Relaxed structures: R-3m NaLuS2(10-14) on C2/c Bi2Se3O10(100)

2 cells of NaLuS2(10-14) on 1 of Bi2Se3O10(100), with [1-210] along [010]; the film is strained by +1.4% and −4.0% in the plane and +0.6% along its normal. The learned potential PET-MAD placed the film on the substrate, for up to three pairs of terminations. DFT then relaxed up to 6 Å on each side of the interface, with the rest of the substrate held and the rest of the film rigid, and the same atoms of each slab alone.

The interface (12 Bi, 14 Lu, 14 Na, 60 O, 28 S and 18 Se atoms), relaxed in r2SCAN+rVV10:
146
Lattice="7.4169 0 0 0 8.0286 0 0 0 56" pbc="T T F"
O 2.731 4.581 7.306
O 4.825 6.294 7.829
Se 4.048 4.921 8.162
O 5.055 3.587 8.377
O 6.053 1.399 9.594
Se 0.421 3.93 9.717
O 3.583 4.991 9.842
Se 6.616 7.856 9.758
O 0.79 5.569 9.973
Bi 4.644 2.897 10.558
O 1.562 3.025 10.598
Bi 2.533 6.809 10.66
O 5.446 7.113 10.77
O 6.557 3.883 10.932
O 0.48 0.028 10.963
O 2.877 0.779 12.226
O 4.517 4.747 12.405
O 2.052 5.735 12.449
O 5.398 1.629 12.474
Bi 0.954 1.98 12.545
Bi 6.289 6.097 12.611
O 2.705 3.248 13.226
Se 4.204 0.907 13.414
O 4.59 7.267 13.415
Se 3.153 4.854 13.463
O 0.087 3.872 13.883
O 7.329 7.886 13.883
O 1.726 1.313 14.997
O 5.691 5.327 14.997
Se 6.581 3.958 15.256
Se 0.836 7.972 15.256
O 5.691 2.588 15.515
O 1.726 6.603 15.515
O 7.329 0.029 16.628
O 0.087 4.043 16.628
Se 3.155 2.959 17.044
Se 4.262 6.973 17.044
O 4.645 0.603 17.101
O 2.772 4.617 17.101
Bi 6.337 1.843 17.909
Bi 1.079 5.857 17.909
O 1.956 2.198 18.005
O 5.461 6.212 18.005
O 4.435 3.033 18.259
O 2.982 7.047 18.259
O 6.691 3.907 19.52
O 0.726 7.921 19.52
O 5.665 0.728 19.774
O 1.752 4.742 19.774
Bi 2.629 1.083 19.869
Bi 4.788 5.097 19.869
O 0.937 2.323 20.678
Se 0.554 3.981 20.734
O 6.48 6.337 20.678
Se 6.863 7.996 20.734
O 3.621 2.897 21.15
O 3.796 6.911 21.15
O 1.982 0.337 22.264
O 5.434 4.352 22.264
Se 4.545 2.982 22.523
Se 2.872 6.997 22.523
O 5.434 1.613 22.782
O 1.982 5.627 22.782
O 3.621 3.068 23.895
O 3.796 7.082 23.895
Se 0.614 2.104 24.313
Se 6.964 6.057 24.334
O 6.556 7.715 24.297
O 1.015 3.716 24.65
Bi 4.883 0.831 25.161
Bi 2.776 5.014 25.235
O 5.74 5.342 25.248
O 1.648 1.209 25.349
O 6.614 2.215 25.301
O 0.838 6.184 25.565
O 4.691 3.076 26.812
O 3.274 6.839 26.843
O 5.729 7.765 26.974
Bi 6.648 4.072 27.061
O 2.261 3.93 27.246
Bi 1.209 0.24 27.251
O 3.042 1.386 27.713
O 7.343 1.959 27.847
Se 3.452 3.011 28.037
Se 4.56 7.046 28.008
O 5.171 5.485 28.216
O 6.718 3.7 29.396
Se 7.111 2.043 29.615
O 1.077 1.015 29.747
O 5.753 1.08 29.718
Na 5.362 4.645 31.201
S 3.468 2.461 31.694
Lu 1.686 0.569 31.84
Lu 5.263 0.589 31.831
Na 1.657 4.614 31.844
S 3.485 6.715 31.806
S 7.205 2.481 31.903
S 7.182 6.747 31.873
S 1.623 0.534 34.496
S 5.331 0.542 34.494
Na 3.49 2.686 34.516
Lu 7.177 6.674 34.546
Lu 3.488 6.666 34.582
Na 7.174 2.667 34.725
S 1.624 4.799 34.677
S 5.332 4.802 34.674
S 3.479 6.686 37.261
S 7.187 6.686 37.261
Na 1.624 0.771 37.358
Na 5.333 0.771 37.358
Lu 1.624 4.783 37.358
Lu 5.332 4.783 37.358
S 3.478 2.881 37.456
S 7.187 2.881 37.456
S 1.625 4.773 40.042
S 5.333 4.773 40.042
Lu 3.478 2.87 40.139
Lu 7.186 2.87 40.139
Na 3.479 6.886 40.14
Na 7.187 6.886 40.14
S 1.624 0.967 40.238
S 5.332 0.967 40.238
S 3.479 2.86 42.824
S 7.187 2.86 42.824
Lu 1.624 0.956 42.92
Lu 5.332 0.956 42.92
Na 1.624 4.972 42.921
Na 5.333 4.972 42.921
S 3.478 7.082 43.019
S 7.187 7.082 43.019
S 1.625 0.941 45.615
S 5.333 0.941 45.615
Na 3.478 3.038 45.734
Na 7.186 3.038 45.734
S 1.625 5.169 45.717
S 5.333 5.169 45.717
Lu 3.479 7.093 45.714
Lu 7.187 7.093 45.714
Lu 1.625 5.046 48.296
Lu 5.333 5.046 48.296
S 3.481 6.97 48.394
S 7.19 6.97 48.394
Na 1.628 1.154 48.51
Na 5.336 1.154 48.51
S 3.48 3.282 48.644
S 7.188 3.282 48.644

The strained slab of R-3m NaLuS2(10-14) alone (14 Lu, 14 Na and 28 S atoms), relaxed in r2SCAN+rVV10:
56
Lattice="7.4169 0 0 0 8.0286 0 0 0 30.24" pbc="T T F"
S 3.482 2.473 6.624
S 7.19 2.473 6.624
Na 1.628 4.608 6.732
Na 5.337 4.608 6.732
S 3.482 6.835 6.856
S 7.19 6.835 6.856
Lu 1.628 0.711 6.966
Lu 5.336 0.711 6.966
S 1.627 0.59 9.537
S 5.336 0.59 9.537
Na 3.481 2.735 9.52
Na 7.19 2.735 9.521
Lu 3.481 6.708 9.546
Lu 7.19 6.708 9.546
S 1.627 4.843 9.647
S 5.336 4.843 9.647
S 3.481 6.716 12.24
S 7.19 6.716 12.24
Na 1.627 0.8 12.338
Na 5.335 0.8 12.338
Lu 1.626 4.812 12.337
Lu 5.335 4.812 12.337
S 3.481 2.91 12.436
S 7.189 2.91 12.436
S 1.627 4.802 15.022
S 5.336 4.802 15.022
Lu 3.481 2.899 15.119
Lu 7.189 2.899 15.119
Na 3.481 6.915 15.119
Na 7.189 6.915 15.119
S 1.626 0.997 15.217
S 5.335 0.997 15.217
S 3.481 2.889 17.803
S 7.19 2.889 17.803
Lu 1.626 0.986 17.9
Lu 5.335 0.986 17.9
Na 1.627 5.002 17.901
Na 5.335 5.002 17.901
S 3.481 7.112 17.999
S 7.189 7.112 17.999
S 1.627 0.97 20.595
S 5.336 0.97 20.595
Na 3.481 3.068 20.713
Na 7.189 3.068 20.713
S 1.627 5.198 20.696
S 5.336 5.198 20.696
Lu 3.481 7.122 20.694
Lu 7.189 7.122 20.694
Lu 1.627 5.075 23.275
Lu 5.336 5.075 23.275
S 3.484 6.999 23.373
S 7.192 6.999 23.373
Na 1.63 1.184 23.489
Na 5.338 1.184 23.489
S 3.482 3.311 23.624
S 7.191 3.311 23.624
